Relaxed structures: Fm-3m BaTe(100) on P21/m ZrSe3(001)

5 cells of BaTe(100) on 6 of ZrSe3(001), with [031] along [100]; the film is strained by +1.7% and −2.4% in the plane and +0.4% along its normal. The learned potential PET-MAD placed the film on the substrate, for up to three pairs of terminations. DFT then relaxed up to 6 Å on each side of the interface, with the rest of the substrate held and the rest of the film rigid, and the same atoms of each slab alone.

The interface (30 Ba, 108 Se, 30 Te and 36 Zr atoms), relaxed in r2SCAN+rVV10:
204
Lattice="0 10.8353 0 -11.283 0 0 0 0 60.48" pbc="T T F"
Se -10.341 5.233 7.129
Se -6.58 5.233 7.129
Se -2.819 5.233 7.129
Se -10.341 10.65 7.129
Se -6.58 10.65 7.129
Se -2.819 10.65 7.129
Se -10.35 2.155 7.153
Se -6.589 2.155 7.153
Se -2.828 2.155 7.153
Se -10.35 7.573 7.153
Se -6.589 7.573 7.153
Se -2.828 7.573 7.153
Zr -8.465 0.978 8.774
Zr -4.704 0.978 8.774
Zr -0.943 0.978 8.774
Zr -8.465 6.396 8.774
Zr -4.704 6.396 8.774
Zr -0.943 6.396 8.774
Se -8.462 3.69 9.761
Se -4.701 3.69 9.761
Se -0.94 3.69 9.761
Se -8.462 9.107 9.761
Se -4.701 9.107 9.761
Se -0.94 9.107 9.761
Se -10.344 0.977 10.756
Se -6.583 0.977 10.756
Se -2.822 0.977 10.756
Se -10.344 6.395 10.756
Se -6.583 6.395 10.756
Se -2.822 6.395 10.756
Zr -10.343 3.688 11.742
Zr -6.582 3.688 11.742
Zr -2.821 3.688 11.742
Zr -10.343 9.106 11.742
Zr -6.582 9.106 11.742
Zr -2.821 9.106 11.742
Se -8.462 2.49 13.347
Se -4.701 2.49 13.347
Se -0.94 2.49 13.347
Se -8.462 7.908 13.347
Se -4.701 7.908 13.347
Se -0.94 7.908 13.347
Se -8.462 4.844 13.404
Se -4.701 4.844 13.404
Se -0.94 4.844 13.404
Se -8.462 10.261 13.404
Se -4.701 10.261 13.404
Se -0.94 10.261 13.404
Se -10.343 1.056 16.583
Se -6.582 1.056 16.583
Se -2.821 1.056 16.583
Se -10.343 3.41 16.641
Se -6.582 3.41 16.641
Se -2.821 3.41 16.641
Se -10.343 6.474 16.583
Se -6.582 6.474 16.583
Se -2.821 6.474 16.583
Se -10.343 8.828 16.641
Se -6.582 8.828 16.641
Se -2.821 8.828 16.641
Zr -8.462 2.211 18.245
Zr -4.701 2.211 18.245
Zr -0.94 2.211 18.245
Zr -8.462 7.629 18.245
Zr -4.701 7.629 18.245
Zr -0.94 7.629 18.245
Se -8.462 4.924 19.218
Se -4.701 4.924 19.218
Se -0.94 4.924 19.218
Se -8.462 10.342 19.218
Se -4.701 10.342 19.218
Se -0.94 10.342 19.218
Se -10.343 2.209 20.234
Se -6.582 2.209 20.234
Se -2.821 2.209 20.234
Se -10.343 7.627 20.234
Se -6.582 7.627 20.234
Se -2.821 7.627 20.234
Zr -10.343 4.922 21.206
Zr -6.582 4.922 21.206
Zr -2.821 4.922 21.206
Zr -10.343 10.34 21.206
Zr -6.582 10.34 21.206
Zr -2.821 10.34 21.206
Se -8.462 3.724 22.811
Se -4.701 3.724 22.811
Se -0.94 3.724 22.811
Se -8.462 9.141 22.811
Se -4.701 9.141 22.811
Se -0.94 9.141 22.811
Se -8.462 0.66 22.868
Se -4.701 0.66 22.868
Se -0.94 0.66 22.868
Se -8.462 6.078 22.868
Se -4.701 6.078 22.868
Se -0.94 6.078 22.868
Se -10.343 2.29 26.047
Se -6.582 2.29 26.047
Se -2.821 2.29 26.047
Se -10.343 7.708 26.047
Se -6.582 7.708 26.047
Se -2.821 7.708 26.047
Se -10.343 4.644 26.105
Se -6.582 4.644 26.105
Se -2.821 4.644 26.105
Se -10.343 10.062 26.105
Se -6.582 10.062 26.105
Se -2.821 10.062 26.105
Zr -8.462 3.445 27.709
Zr -4.701 3.445 27.709
Zr -0.94 3.445 27.709
Zr -8.462 8.863 27.709
Zr -4.701 8.863 27.709
Zr -0.94 8.863 27.709
Se -8.458 0.744 28.669
Se -4.689 0.726 28.67
Se -0.933 0.747 28.686
Se -4.705 6.149 28.693
Se -8.461 6.157 28.685
Se -0.948 6.168 28.676
Se -10.339 3.442 29.697
Se -2.82 3.448 29.695
Se -6.584 3.454 29.697
Se -10.342 8.861 29.698
Se -6.581 8.863 29.699
Se -2.82 8.864 29.703
Zr -10.321 0.741 30.665
Zr -6.57 0.745 30.651
Zr -2.815 0.733 30.663
Zr -10.357 6.147 30.663
Zr -6.591 6.162 30.677
Zr -2.82 6.168 30.673
Se -4.693 1.987 32.162
Se -0.95 4.912 32.188
Se -0.913 10.35 32.247
Se -8.443 1.898 32.333
Se -8.472 4.972 32.316
Se -8.477 7.326 32.319
Se -4.713 7.39 32.257
Se -8.443 10.382 32.253
Se -0.933 1.879 32.378
Se -4.71 5.028 32.397
Se -0.931 7.264 32.407
Se -4.691 10.474 32.405
Ba -1.337 1.281 35.844
Te -4.722 2.377 35.816
Ba -8.107 3.459 35.775
Te -0.191 4.54 35.8
Ba -3.595 5.637 35.794
Te -6.965 6.708 35.827
Ba -10.366 7.797 35.778
Te -2.479 8.88 35.809
Ba -5.845 9.949 35.825
Te -9.252 0.206 35.852
Ba -9.228 0.211 39.307
Te -1.333 1.299 39.303
Ba -4.721 2.383 39.296
Te -8.102 3.462 39.273
Ba -0.199 4.549 39.287
Te -3.586 5.628 39.278
Ba -6.974 6.711 39.291
Te -10.358 7.796 39.27
Ba -2.458 8.877 39.285
Te -5.843 9.965 39.292
Te -9.229 0.213 42.802
Ba -1.331 1.297 42.802
Te -4.716 2.38 42.802
Ba -8.101 3.464 42.802
Te -0.203 4.547 42.802
Ba -3.588 5.631 42.802
Te -6.973 6.714 42.802
Ba -10.357 7.798 42.802
Te -2.459 8.881 42.802
Ba -5.844 9.965 42.802
Ba -9.229 0.213 46.325
Te -1.331 1.297 46.325
Ba -4.716 2.38 46.325
Te -8.101 3.464 46.325
Ba -0.203 4.547 46.325
Te -3.588 5.631 46.325
Ba -6.973 6.714 46.325
Te -10.357 7.798 46.325
Ba -2.459 8.881 46.325
Te -5.844 9.965 46.325
Te -9.226 0.214 49.827
Ba -1.325 1.296 49.849
Te -4.713 2.382 49.827
Ba -8.095 3.463 49.849
Te -0.199 4.548 49.827
Ba -3.582 5.63 49.849
Te -6.969 6.716 49.827
Ba -10.352 7.797 49.849
Te -2.456 8.883 49.827
Ba -5.838 9.964 49.849
Ba -9.222 0.209 53.251
Te -1.322 1.294 53.336
Ba -4.709 2.377 53.251
Te -8.092 3.461 53.336
Ba -0.196 4.544 53.251
Te -3.579 5.628 53.336
Ba -6.965 6.711 53.251
Te -10.349 7.795 53.336
Ba -2.452 8.878 53.251
Te -5.835 9.962 53.336

The strained slab of Fm-3m BaTe(100) alone (30 Ba and 30 Te atoms), relaxed in r2SCAN+rVV10:
60
Lattice="0 10.8353 0 -11.283 0 0 0 0 30.72" pbc="T T F"
Te -9.213 0.22 6.588
Te -4.7 2.386 6.588
Te -0.187 4.553 6.588
Te -6.957 6.72 6.586
Te -2.443 8.888 6.588
Ba -1.317 1.302 6.671
Ba -8.087 3.469 6.67
Ba -3.573 5.636 6.671
Ba -10.343 7.803 6.67
Ba -5.828 9.97 6.67
Ba -9.217 0.22 10.074
Te -1.321 1.305 10.098
Ba -4.707 2.388 10.075
Te -8.091 3.472 10.097
Ba -0.193 4.555 10.075
Te -3.578 5.639 10.096
Ba -6.962 6.722 10.074
Te -10.347 7.806 10.095
Ba -2.447 8.888 10.074
Te -5.833 9.973 10.097
Te -9.221 0.223 13.6
Ba -1.323 1.306 13.6
Te -4.708 2.39 13.6
Ba -8.093 3.473 13.6
Te -0.195 4.557 13.6
Ba -3.58 5.64 13.6
Te -6.965 6.724 13.6
Ba -10.35 7.807 13.6
Te -2.451 8.891 13.6
Ba -5.836 9.974 13.6
Ba -9.221 0.223 17.123
Te -1.323 1.306 17.123
Ba -4.708 2.39 17.123
Te -8.093 3.473 17.123
Ba -0.195 4.557 17.123
Te -3.58 5.64 17.123
Ba -6.965 6.724 17.123
Te -10.35 7.807 17.123
Ba -2.451 8.891 17.123
Te -5.836 9.974 17.123
Te -9.218 0.224 20.625
Ba -1.317 1.306 20.647
Te -4.705 2.391 20.625
Ba -8.087 3.473 20.647
Te -0.192 4.558 20.625
Ba -3.574 5.64 20.647
Te -6.961 6.725 20.625
Ba -10.344 7.807 20.647
Te -2.448 8.892 20.625
Ba -5.831 9.974 20.647
Ba -9.214 0.219 24.049
Ba -4.701 2.386 24.049
Ba -0.188 4.553 24.049
Ba -6.958 6.72 24.049
Ba -2.444 8.887 24.049
Te -1.315 1.304 24.134
Te -8.084 3.471 24.134
Te -3.571 5.638 24.134
Te -10.341 7.805 24.134
Te -5.828 9.972 24.134
